Relaxed point defects in Bi2Sn2O7 (Fd-3m)

Each is one defect in a periodic cell, named by the atoms that it adds and removes. Nearby atoms may have rearranged, and its site needn't be the most stable one. Unless it was free, the lattice is the bulk crystal's, which may come from another functional.

Sn in place of one O atom (Bi16O55Sn17, charge -2), loosely relaxed in r2SCAN:
88
Lattice="0 10.6253 0 -10.6253 0 0 0 0 10.6253" pbc="T T T"
Bi -7.848 2.785 0.285
Bi -2.506 8.097 0.259
O -6.256 8.855 0.502
O -1.2 3.897 0.778
O -9.562 1.529 1.062
O -3.601 9.814 1.112
O -3.886 3.68 1.268
O -9.204 4.465 1.304
O -0.798 6.572 1.314
O -1.858 1.443 1.399
O -7.183 6.68 1.434
O -4.087 6.795 1.438
O -9.189 8.617 1.459
O -6.586 4.075 1.824
O -1.26 9.177 1.868
Sn -6.311 0.721 1.974
Bi -0.268 2.682 2.448
Bi -5.674 7.959 2.495
Sn -5.106 2.878 2.715
Sn -7.944 5.291 2.716
Sn -10.609 7.812 2.711
Sn -2.524 10.618 2.683
Bi -8.799 10.478 2.799
Bi -2.761 5.515 2.888
O -9.375 6.456 3.583
O -3.664 1.457 3.673
O -1.014 0.745 3.828
O -7.245 9.258 3.926
O -8.77 3.947 4.039
O -1.45 3.971 3.977
O -4.305 4.168 3.994
O -6.593 6.127 3.975
O -1.411 7.066 3.974
O -3.445 9.384 3.993
O -9.994 8.998 4.285
O -6.198 2.252 4.452
O -3.954 6.644 4.535
O -9.083 1.163 4.687
Bi -5.292 0.177 4.798
Bi -10.428 5.123 5.255
Sn -2.664 8.007 5.294
Sn -7.91 2.678 5.388
Sn -5.336 5.335 5.363
Sn -0.004 10.624 5.434
Bi -2.676 2.741 5.464
Bi -8.06 8.088 5.527
O -1.408 9.357 6.207
O -6.71 4.11 6.315
O -4.112 1.205 6.495
O -0.872 1.41 6.594
O -9.348 3.495 6.591
O -3.937 4.476 6.598
O -6.163 6.659 6.63
O -9.405 6.444 6.741
O -1.811 6.744 6.706
O -3.964 8.76 6.66
O -9.288 9.725 6.705
O -7.171 1.414 6.791
O -1.341 3.999 7.141
O -6.732 9.193 7.158
Bi -2.812 10.408 7.79
Bi -5.463 2.429 7.93
Sn -2.655 5.34 7.932
Sn -0.002 2.697 7.961
Bi -7.895 5.286 8.03
Bi -0.178 7.721 7.996
Sn -5.336 7.931 7.956
Sn -7.94 10.587 7.989
O -9.393 1.227 8.705
O -4.043 6.575 8.785
O -4.351 9.29 9.127
O -6.499 0.81 9.159
O -9.718 4.003 9.243
O -1.241 6.118 9.221
O -6.702 6.988 9.213
O -1.421 9.247 9.241
O -1.236 1.839 9.348
O -3.421 4.099 9.349
O -6.52 3.934 9.37
O -8.734 9.422 9.472
O -3.92 1.395 9.627
O -9.317 6.662 9.762
Bi -10.558 0.152 10.267
Bi -5.069 5.308 10.481
Sn -5.123 10.544 10.463
Sn -2.65 2.679 10.575
Sn -10.571 5.278 10.597
Sn -7.953 7.912 10.592

Sn in place of one O atom (Bi16O55Sn17, charge -4), loosely relaxed in r2SCAN:
88
Lattice="0 10.6253 0 -10.6253 0 0 0 0 10.6253" pbc="T T T"
Sn -2.577 2.631 0.008
Sn -7.995 8.048 0.007
Bi -5.397 5.22 0.125
Bi -8.366 2.248 0.268
Bi -2.706 7.917 0.324
O -1.294 4.006 0.805
O -6.618 9.329 0.806
O -3.911 3.532 1.334
O -7.095 6.718 1.337
O -0.932 6.681 1.301
O -3.945 9.691 1.302
Sn -10.537 0.09 1.391
O -1.952 1.248 1.365
O -9.378 8.677 1.364
O -5.738 1.191 1.525
O -9.433 4.886 1.525
O -4.161 6.467 1.581
O -6.471 4.154 1.893
O -1.48 9.146 2.034
Bi -7.773 0.422 2.446
Bi -10.215 2.86 2.45
Sn -5.223 2.741 2.691
Sn -7.884 5.401 2.692
Sn -0.006 7.832 2.733
Sn -2.793 10.618 2.734
Bi -2.723 5.189 2.787
Bi -5.447 7.907 2.772
O -3.953 1.408 3.628
O -9.217 6.673 3.628
O -6.57 1.925 3.987
O -8.701 4.056 3.989
O -4.406 4.09 3.975
O -6.534 6.222 3.974
O -1.334 7.016 4.046
O -3.61 9.292 4.048
O -1.481 0.723 4.146
O -1.423 3.926 4.128
O -9.903 9.145 4.146
O -6.705 9.207 4.123
O -9.253 1.37 4.535
O -3.959 6.659 4.539
Sn -10.586 0.039 5.338
Bi -5.415 0.066 5.281
Bi -2.486 2.437 5.334
Sn -7.934 2.691 5.324
Bi -10.556 5.208 5.281
Sn -2.625 8 5.301
Bi -8.187 8.139 5.334
Sn -5.293 5.334 5.37
O -6.625 4.001 6.155
O -1.313 9.312 6.205
O -6.955 1.348 6.539
O -0.763 1.506 6.542
O -9.277 3.67 6.54
O -9.12 9.862 6.542
O -4.012 1.146 6.702
O -4.028 4.459 6.698
O -9.478 6.612 6.703
O -6.166 6.599 6.698
O -1.872 6.706 6.729
O -3.92 8.752 6.73
O -1.313 4.117 7.062
O -6.508 9.312 7.061
Sn -7.765 0.044 7.886
Sn -10.581 2.86 7.887
Sn -2.736 5.292 7.995
Bi -0.276 7.702 7.981
Sn -5.334 7.889 7.996
Bi -2.923 10.348 7.982
Bi -5.271 2.681 8.056
Bi -7.943 5.354 8.059
O -9.125 1.5 8.351
O -4.033 6.592 8.887
O -6.391 0.839 9.142
O -9.785 4.233 9.144
O -1.209 1.999 9.245
O -6.586 4.037 9.211
O -8.625 9.417 9.245
O -3.49 3.92 9.312
O -1.341 6.13 9.258
O -6.707 7.135 9.312
O -4.495 9.284 9.258
Bi -0.014 10.611 9.261
O -1.667 8.958 9.431
O -3.875 1.283 9.772
O -9.342 6.749 9.772
Sn -0.006 5.368 10.615
Sn -5.257 10.62 10.614

Sn in place of one O atom (Bi16O55Sn17, charge +3, atomic moments summing to 0.7 μB), relaxed in r2SCAN:
88
Lattice="0 10.6253 0 -10.6253 0 0 0 0 10.6253" pbc="T T T"
Sn -10.371 2.583 0.004
Sn -2.789 2.699 0.035
Bi -2.623 8.037 0.176
Bi -10.358 10.193 0.176
Bi -7.439 2.472 0.261
O -1.247 3.974 0.624
O -6.552 9.219 0.851
O -9.272 4.597 1.151
O -5.861 1.329 1.3
O -0.96 6.712 1.341
O -9.317 8.576 1.288
O -3.87 9.721 1.279
O -1.868 1.48 1.428
O -3.995 3.601 1.38
O -7.091 6.645 1.357
O -3.986 6.602 1.391
O -1.277 9.294 1.812
O -6.67 3.854 1.866
Sn -2.647 0.013 2.625
Sn -7.997 5.259 2.588
Bi -5.558 7.805 2.595
Sn -5.23 2.655 2.744
Sn -0.001 7.916 2.731
Bi -2.751 5.351 2.799
Bi -8.048 0.055 2.944
Bi -0.077 2.352 2.97
O -9.352 6.525 3.492
O -3.985 1.269 3.568
O -1.228 0.738 3.934
O -6.704 1.781 3.918
O -6.608 6.086 3.885
O -9.738 9.335 3.933
O -1.266 3.845 3.996
O -8.837 3.951 3.958
O -4.405 3.999 4.018
O -1.344 7.076 4
O -6.659 9.297 4.042
O -3.426 9.364 4.04
O -3.943 6.586 4.424
O -9.263 1.265 4.57
Bi -10.411 5.287 5.131
Bi -5.023 10.495 5.21
Sn -7.919 2.676 5.308
Sn -5.334 5.338 5.303
Sn -2.668 7.937 5.301
Sn -0.017 10.525 5.376
Bi -2.72 2.806 5.492
Bi -7.856 8.071 5.603
O -6.561 3.931 6.143
O -1.282 9.183 6.17
O -0.931 1.31 6.544
O -9.302 3.582 6.53
O -3.989 4.474 6.627
O -6.172 6.699 6.569
O -4.031 8.808 6.568
O -3.973 1.279 6.748
O -7.128 1.406 6.724
O -9.303 6.586 6.714
O -1.868 6.69 6.712
O -9.251 9.754 6.654
O -1.438 3.958 7.04
O -6.721 9.25 7.211
Sn -0.028 2.665 7.712
Bi -5.515 2.617 7.802
Bi -0.247 7.872 7.831
Sn -5.291 7.957 7.946
Sn -8 0.053 8.01
Sn -2.674 5.307 7.984
Bi -2.696 0.1 8.177
Bi -8.124 5.332 8.161
O -9.371 1.407 8.681
O -4.051 6.583 8.816
O -9.978 4.073 9.168
O -6.633 7.05 9.242
O -4.385 9.301 9.214
O -6.592 0.839 9.34
O -1.328 2.005 9.278
O -1.346 6.265 9.25
O -6.679 3.858 9.437
O -3.567 4.053 9.351
O -1.201 9.323 9.467
O -8.731 9.41 9.451
O -9.236 6.657 9.68
O -3.88 1.231 9.771
Bi -5.147 5.333 10.466
Sn -0.036 5.54 10.621
Sn -7.872 7.93 10.587
Sn -5.238 10.519 10.61

Sn in place of one O atom (Bi16O55Sn17, charge +1, atomic moments summing to 0.7 μB), loosely relaxed in r2SCAN:
88
Lattice="0 10.6253 0 -10.6253 0 0 0 0 10.6253" pbc="T T T"
Sn -2.667 2.679 0.041
Sn -0.096 5.433 0.036
Sn -7.979 7.932 0.017
Sn -9.284 2.61 0.058
Sn -5.255 10.397 0.068
Bi -2.57 8.02 0.215
Bi -10.426 10.352 0.199
O -1.379 4.048 0.854
O -6.6 9.148 0.924
O -9.293 4.551 1.208
O -4.053 6.599 1.253
O -0.922 6.733 1.336
O -9.356 8.68 1.324
O -1.805 1.358 1.409
O -7.137 6.6 1.353
O -3.885 9.629 1.36
O -3.897 3.389 1.52
O -5.952 1.092 1.555
O -1.301 9.284 1.872
O -6.628 3.814 2
Bi -2.794 5.102 2.625
Sn -7.971 5.203 2.621
Bi -5.553 7.758 2.622
Bi -0.145 2.341 2.65
Sn -10.621 7.927 2.744
Sn -2.672 10.604 2.676
Bi -7.878 0.175 2.81
Sn -5.246 2.6 2.875
O -9.358 6.493 3.451
O -3.948 1.259 3.657
O -1.326 3.848 3.837
O -6.629 6.111 3.896
O -1.277 0.781 3.964
O -6.712 1.735 4.016
O -8.844 3.957 3.997
O -9.723 9.251 4.024
O -6.671 9.35 3.959
O -4.389 4.005 4.05
O -1.284 7.071 4.062
O -3.453 9.353 4.079
O -3.995 6.632 4.438
O -9.252 1.225 4.529
Bi -10.509 5.312 5.029
Sn -8.029 2.637 5.339
Sn -5.335 5.381 5.297
Sn -2.677 7.914 5.291
Bi -5.063 10.446 5.303
Sn 0 10.555 5.34
Bi -2.559 2.637 5.405
Bi -8.01 8.171 5.487
O -6.555 3.89 5.981
O -1.293 9.202 6.155
O -0.87 1.348 6.537
O -9.549 6.803 6.471
O -4.083 8.761 6.547
O -9.321 3.579 6.631
O -6.267 6.66 6.609
O -3.964 1.333 6.665
O -4.065 4.478 6.679
O -9.276 9.783 6.689
O -7.183 1.442 6.782
O -1.934 6.708 6.758
O -1.443 3.953 7.052
O -6.728 9.299 7.163
Bi -5.455 2.825 7.581
Sn -0.072 2.674 7.847
Bi -0.321 7.943 7.8
Sn -5.356 7.978 7.92
Sn -2.687 5.268 7.994
Bi -8.24 5.439 8.025
Sn -7.986 0.051 8.055
Bi -2.715 0.186 8.296
O -9.386 1.387 8.75
O -4.103 6.571 8.747
O -6.719 4.249 8.898
O -1.476 1.922 9.172
O -9.946 4.041 9.25
O -1.382 6.192 9.282
O -6.665 7.148 9.287
O -4.422 9.226 9.266
O -6.577 0.672 9.414
O -3.545 4.05 9.409
O -8.794 9.416 9.471
O -1.284 9.436 9.479
O -9.295 6.624 9.762
O -3.863 1.149 9.97
Bi -5.241 5.516 10.3
Bi -6.512 2.675 10.6

Sn in place of one O atom (Bi16O55Sn17, charge +5, atomic moments summing to 0.8 μB), loosely relaxed in r2SCAN:
88
Lattice="0 10.6253 0 -10.6253 0 0 0 0 10.6253" pbc="T T T"
Sn -2.75 2.672 0.037
Bi -7.363 2.47 0.24
Bi -2.639 8.015 0.177
Bi -10.416 10.181 0.153
O -1.151 3.897 0.66
O -6.54 9.207 0.829
O -9.237 4.527 1.08
O -5.831 1.34 1.291
O -7.112 6.648 1.347
O -9.35 8.603 1.264
O -3.872 9.7 1.291
O -3.959 3.597 1.381
O -4.022 6.623 1.429
O -0.971 6.691 1.352
O -1.865 1.469 1.462
O -6.643 3.845 1.847
O -1.271 9.296 1.806
Sn -7.997 5.237 2.567
Bi -5.602 7.803 2.576
Sn -2.656 10.618 2.637
Sn -0.005 7.913 2.732
Sn -5.2 2.662 2.751
Bi -2.771 5.399 2.839
Bi -0.172 2.372 2.928
Bi -8.053 0.075 2.971
O -9.362 6.499 3.451
O -3.987 1.261 3.591
O -1.235 0.751 3.942
O -6.703 1.764 3.909
O -8.849 3.939 3.93
O -6.61 6.068 3.867
O -9.73 9.334 3.937
O -1.245 3.812 3.984
O -4.394 4.004 4.033
O -1.354 7.084 4.003
O -6.783 9.418 3.969
O -3.433 9.363 4.06
O -3.95 6.593 4.449
O -9.269 1.261 4.537
Bi -10.385 5.278 5.117
Bi -5.027 10.521 5.197
Sn -7.933 2.673 5.296
Sn -5.349 5.34 5.306
Sn -2.667 7.941 5.32
Sn -0.019 10.53 5.381
Bi -2.726 2.8 5.509
Bi -7.891 8.11 5.633
O -6.573 3.926 6.135
O -1.281 9.186 6.184
O -9.318 3.59 6.5
O -0.933 1.3 6.562
O -4.015 4.461 6.648
O -6.193 6.694 6.578
O -4.017 8.83 6.603
O -3.99 1.256 6.718
O -7.151 1.414 6.733
O -9.275 6.616 6.696
O -1.867 6.685 6.722
O -9.25 9.777 6.672
O -1.456 3.956 7.037
O -6.73 9.253 7.239
Sn -0.034 2.679 7.685
Bi -5.517 2.631 7.778
Bi -0.25 7.853 7.839
Sn -8.002 0.072 8.032
Sn -2.681 5.305 7.99
Sn -5.298 7.944 7.951
Bi -2.74 0.019 8.13
Bi -8.077 5.388 8.153
O -9.338 1.494 8.754
O -4.058 6.575 8.836
O -9.984 4.093 9.148
O -6.656 7.04 9.233
O -4.37 9.282 9.216
O -1.24 1.998 9.337
O -1.355 6.258 9.262
O -6.584 0.848 9.362
O -6.665 3.843 9.445
O -3.529 4.045 9.374
O -1.194 9.312 9.496
O -8.769 9.435 9.455
O -9.247 6.669 9.673
O -3.843 1.209 9.755
Bi -5.111 5.296 10.492
Sn -10.279 2.622 10.554
Sn -0.036 5.546 10.623
Sn -7.886 7.945 10.577
Sn -5.21 10.511 10.608

Sn in place of one O atom (Bi16O55Sn17, charge -1, atomic moments summing to 0.9 μB), loosely relaxed in r2SCAN:
88
Lattice="0 10.6253 0 -10.6253 0 0 0 0 10.6253" pbc="T T T"
Sn -7.938 7.937 0.005
Bi -7.918 2.849 0.199
Bi -2.534 8.14 0.258
O -6.346 9.043 0.678
O -1.192 3.917 0.796
O -9.55 1.575 1.039
O -3.627 9.866 1.117
O -3.902 3.626 1.264
O -9.171 4.478 1.275
O -0.811 6.571 1.317
O -1.832 1.442 1.405
O -7.139 6.659 1.432
O -4.102 6.827 1.398
O -9.216 8.609 1.463
O -6.63 3.95 1.851
O -1.287 9.18 1.892
Sn -6.303 0.518 2.073
Bi -0.271 2.691 2.46
Bi -5.663 7.888 2.596
Sn -2.534 0.008 2.691
Sn -5.099 2.834 2.701
Sn -7.936 5.271 2.717
Sn -0.002 7.804 2.716
Bi -8.89 10.509 2.758
Bi -2.755 5.506 2.864
O -3.712 1.469 3.636
O -9.362 6.461 3.576
O -1.093 0.796 3.899
O -1.457 4.004 3.939
O -7.304 9.244 3.898
O -8.782 3.951 4.043
O -4.325 4.132 3.998
O -6.571 6.1 3.966
O -1.426 7.039 3.972
O -3.431 9.396 4.019
O -6.324 2.118 4.262
O -10.035 8.981 4.312
O -3.97 6.655 4.527
O -9.125 1.166 4.675
Bi -5.295 0.084 4.823
Bi -10.431 5.124 5.265
Sn -2.653 7.998 5.301
Sn -0.023 0.004 5.445
Sn -7.922 2.654 5.363
Bi -2.657 2.714 5.437
Sn -5.31 5.321 5.368
Bi -8.141 8.114 5.499
O -1.413 9.354 6.23
O -6.652 4.033 6.266
O -4.119 1.257 6.453
O -0.868 1.39 6.645
O -9.311 3.507 6.606
O -3.903 4.457 6.593
O -9.443 6.46 6.743
O -6.161 6.59 6.685
O -1.803 6.743 6.71
O -3.969 8.76 6.655
O -9.283 9.738 6.701
O -7.144 1.401 6.76
O -1.301 4 7.145
O -6.727 9.179 7.143
Bi -2.797 10.425 7.784
Bi -5.459 2.466 7.873
Sn -2.63 5.328 7.932
Sn -5.326 7.935 7.948
Sn -10.59 2.698 7.968
Bi -7.853 5.352 8
Bi -0.175 7.732 8.004
Sn -7.918 10.581 7.985
O -9.349 1.236 8.715
O -4.03 6.567 8.774
O -6.483 0.829 9.154
O -1.214 6.116 9.214
O -4.359 9.273 9.161
O -1.437 9.301 9.235
O -9.65 3.963 9.302
O -6.551 3.989 9.332
O -6.642 7.047 9.285
O -1.197 1.851 9.362
O -3.394 4.109 9.362
O -8.713 9.42 9.471
O -3.878 1.409 9.606
O -9.274 6.659 9.764
Bi -10.545 0.157 10.261
Bi -5.046 5.335 10.449
Sn -5.094 10.617 10.427
Sn -2.619 2.682 10.577
Sn -10.56 5.297 10.598

Sn in place of one O atom (Bi16O55Sn17, charge -3, atomic moments summing to 0.7 μB), loosely relaxed in r2SCAN:
88
Lattice="0 10.6253 0 -10.6253 0 0 0 0 10.6253" pbc="T T T"
Sn -2.574 2.625 0.01
Sn -8.001 8.051 0.01
Bi -5.403 5.21 0.094
Bi -8.322 2.306 0.269
Bi -2.738 7.885 0.258
O -1.257 3.969 0.815
O -6.652 9.364 0.817
O -3.903 3.526 1.339
O -7.101 6.726 1.342
O -0.957 6.688 1.308
O -3.938 9.667 1.309
Sn -10.563 0.062 1.385
O -1.928 1.223 1.353
O -9.403 8.698 1.352
O -5.73 1.182 1.53
O -9.442 4.896 1.529
O -4.174 6.455 1.582
O -6.536 4.089 1.847
O -1.388 9.237 2.027
Bi -7.764 0.394 2.466
Bi -10.235 2.866 2.46
Sn -2.802 -0.001 2.735
Sn -5.223 2.739 2.687
Sn -7.885 5.401 2.687
Sn 0.001 7.823 2.734
Bi -2.732 5.192 2.8
Bi -5.448 7.902 2.781
O -3.956 1.411 3.636
O -9.214 6.669 3.636
O -6.598 1.905 3.953
O -8.721 4.027 3.953
O -4.424 4.095 3.963
O -6.529 6.204 3.962
O -1.339 7.029 4.039
O -3.597 9.287 4.041
O -1.469 0.734 4.131
O -1.403 3.93 4.123
O -9.892 9.155 4.132
O -6.698 9.224 4.122
O -9.255 1.369 4.488
O -3.959 6.657 4.54
Sn -10.585 0.039 5.325
Bi -5.408 0.045 5.287
Bi -2.469 2.443 5.336
Sn -7.94 2.685 5.309
Bi -10.578 5.215 5.287
Sn -2.625 8.001 5.308
Bi -8.181 8.156 5.336
Sn -5.296 5.331 5.372
O -6.632 3.994 6.141
O -1.31 9.315 6.199
O -6.964 1.355 6.538
O -0.736 1.508 6.541
O -9.271 3.661 6.538
O -9.117 9.888 6.542
O -4.003 1.161 6.712
O -4.029 4.456 6.698
O -9.464 6.622 6.713
O -6.169 6.597 6.698
O -1.867 6.7 6.731
O -3.926 8.757 6.73
O -1.313 4.114 7.067
O -6.511 9.312 7.066
Sn -7.758 0.052 7.892
Sn -10.573 2.867 7.893
Sn -2.737 5.284 7.996
Bi -0.273 7.701 7.991
Sn -5.342 7.888 7.997
Bi -2.926 10.353 7.991
Bi -5.283 2.677 8.052
Bi -7.947 5.345 8.057
O -9.114 1.511 8.432
O -4.035 6.59 8.897
O -6.373 0.833 9.142
O -9.792 4.253 9.141
O -6.614 4.01 9.235
Bi -0.016 10.61 9.228
O -1.193 2.004 9.255
O -3.493 3.922 9.324
O -1.361 6.136 9.276
O -6.704 7.133 9.323
O -4.49 9.265 9.276
O -8.62 9.434 9.256
O -1.642 8.984 9.464
O -3.865 1.272 9.778
O -9.352 6.76 9.778
Sn -0.013 5.376 10.622
Sn -5.249 10.613 10.622

Sn in place of one Bi atom (Bi15O56Sn17, charge +1), loosely relaxed in r2SCAN:
88
Lattice="0 10.6253 0 -10.6253 0 0 0 0 10.6253" pbc="T T T"
Sn -10.615 5.322 0.001
Bi -7.813 2.771 0.286
Bi -2.422 8.069 0.269
O -1.22 3.905 0.843
O -6.599 9.296 0.847
O -9.681 1.003 1.067
O -6.089 1.457 1.216
O -9.181 4.542 1.243
O -3.94 3.555 1.344
O -3.95 6.687 1.292
O -0.827 6.713 1.253
O -3.968 9.772 1.309
O -7.074 6.717 1.379
O -1.944 1.409 1.46
O -9.208 8.701 1.467
O -6.691 3.933 1.849
O -1.444 9.173 1.93
Bi -0.286 2.472 2.499
Bi -5.491 7.979 2.493
Sn -5.27 2.676 2.64
Sn -7.933 5.353 2.656
Sn -0.018 7.922 2.704
Bi -8.298 10.429 2.66
Sn -2.689 10.592 2.707
Bi -2.846 5.273 2.824
O -4.062 1.263 3.51
O -9.36 6.558 3.523
O -4.461 4.056 3.916
O -6.777 9.317 3.911
O -9.816 9.355 3.919
O -1.296 0.834 3.955
O -6.542 1.861 4.035
O -1.35 3.883 3.958
O -8.76 4.071 4.039
O -6.613 6.185 3.983
O -1.309 7.065 4.029
O -3.555 9.342 4.068
O -9.235 1.282 4.488
O -3.92 6.574 4.481
Bi -5.294 0.14 5.046
Bi -10.442 5.285 5.073
Sn -10.604 0.015 5.343
Sn -7.961 2.662 5.284
Sn -5.313 5.302 5.33
Sn -2.668 7.97 5.3
Bi -2.522 2.688 5.544
Bi -7.794 7.968 5.506
O -1.26 9.243 6.129
O -6.582 3.932 6.18
O -0.851 1.404 6.587
O -9.259 3.543 6.642
O -3.944 4.454 6.614
O -6.147 6.701 6.574
O -9.271 9.752 6.644
O -4.043 1.255 6.693
O -7.099 1.37 6.67
O -9.379 6.642 6.672
O -1.824 6.707 6.715
O -3.909 8.778 6.737
O -1.414 3.91 7.138
O -6.698 9.199 7.12
Bi -0.204 7.881 7.812
Bi -5.533 2.583 7.865
Sn -10.609 2.704 7.924
Sn -7.919 10.598 7.935
Sn -2.655 5.315 7.965
Sn -5.31 7.947 7.975
Bi -2.919 10.496 8.043
Bi -8.167 5.271 8.123
O -9.328 1.289 8.661
O -4.076 6.541 8.79
O -6.581 0.848 9.224
O -9.774 4.067 9.208
O -4.495 9.367 9.224
O -1.284 6.152 9.25
O -6.62 7.154 9.326
O -1.131 1.805 9.422
O -6.741 3.923 9.411
O -3.459 4.044 9.364
O -8.823 9.498 9.462
O -1.126 9.523 9.538
O -3.875 1.276 9.741
O -9.252 6.639 9.743
Sn -10.403 0.227 10.052
Bi -5.109 5.369 10.442
Sn -5.296 0.036 10.621
Sn -2.638 2.66 10.616
Sn -7.977 7.988 10.617

Sn in place of one Bi atom (Bi15O56Sn17, charge -1), loosely relaxed in r2SCAN:
88
Lattice="0 10.6253 0 -10.6253 0 0 0 0 10.6253" pbc="T T T"
Sn -2.69 2.657 0.018
Sn -0.015 5.311 0.001
Sn -7.965 7.935 0.028
Bi -5.462 5.222 0.257
Sn -0.185 10.572 0.303
O -1.428 4.051 0.839
O -6.683 9.32 0.841
O -1.872 1.264 1.249
O -4.062 3.482 1.307
O -7.129 6.538 1.267
O -3.941 6.628 1.317
O -6.131 1.24 1.41
O -9.147 1.411 1.437
O -9.371 4.48 1.397
O -0.829 6.582 1.418
O -9.254 8.742 1.383
O -4.028 9.77 1.377
O -6.584 4.043 1.857
O -1.239 9.375 1.867
Bi -7.759 0.02 2.511
Bi -2.428 5.383 2.529
Sn -2.655 0.002 2.641
Sn -5.344 2.641 2.681
Sn -7.989 5.305 2.658
Sn -10.624 7.978 2.68
Bi -10.363 2.724 2.795
Bi -5.066 8.061 2.765
O -3.918 1.391 3.474
O -9.244 6.685 3.51
O -8.778 3.894 3.913
O -3.48 9.233 3.909
O -1.398 0.83 4.038
O -6.689 1.794 3.964
O -1.288 4.018 4.015
O -6.72 6.128 4.046
O -1.365 7.129 3.968
O -6.562 9.268 4.02
O -4.501 3.898 4.073
O -9.793 9.219 4.089
O -9.384 1.378 4.511
O -4.057 6.685 4.478
Bi -2.783 2.56 5.05
Bi -8.088 7.865 5.071
Sn -7.972 2.636 5.344
Sn -5.323 5.303 5.309
Sn -2.671 7.974 5.337
Sn -0.022 10.608 5.32
Bi -0.188 5.301 5.544
Bi -5.451 10.544 5.556
O -6.691 4.01 6.183
O -1.397 9.339 6.17
O -7.126 1.245 6.578
O -3.945 1.369 6.629
O -9.342 3.532 6.599
O -1.859 6.564 6.571
O -4.077 8.793 6.582
O -0.837 1.283 6.707
O -4.052 4.483 6.716
O -6.174 6.577 6.709
O -9.258 6.68 6.655
O -9.372 9.804 6.729
O -1.264 4.09 7.148
O -6.577 9.374 7.155
Bi -2.43 0.163 7.928
Bi -7.783 5.392 7.881
Sn -7.971 0.007 7.975
Sn -0.008 2.693 7.95
Bi -5.11 2.794 8.043
Sn -2.67 5.321 7.986
Sn -5.339 7.967 7.972
Bi -10.389 8.126 8.098
O -9.184 1.467 8.706
O -3.911 6.736 8.767
O -1.454 1.91 9.172
O -8.72 9.172 9.189
O -3.531 3.949 9.251
O -6.617 3.992 9.309
O -6.672 7.093 9.27
O -1.328 9.317 9.312
O -6.721 0.824 9.373
O -9.825 3.918 9.378
O -1.404 6.15 9.363
O -4.502 9.221 9.365
O -4.047 1.359 9.768
O -9.359 6.672 9.795
Bi -8.121 2.553 10.366
Bi -2.788 7.908 10.361
Sn -5.31 10.615 10.616
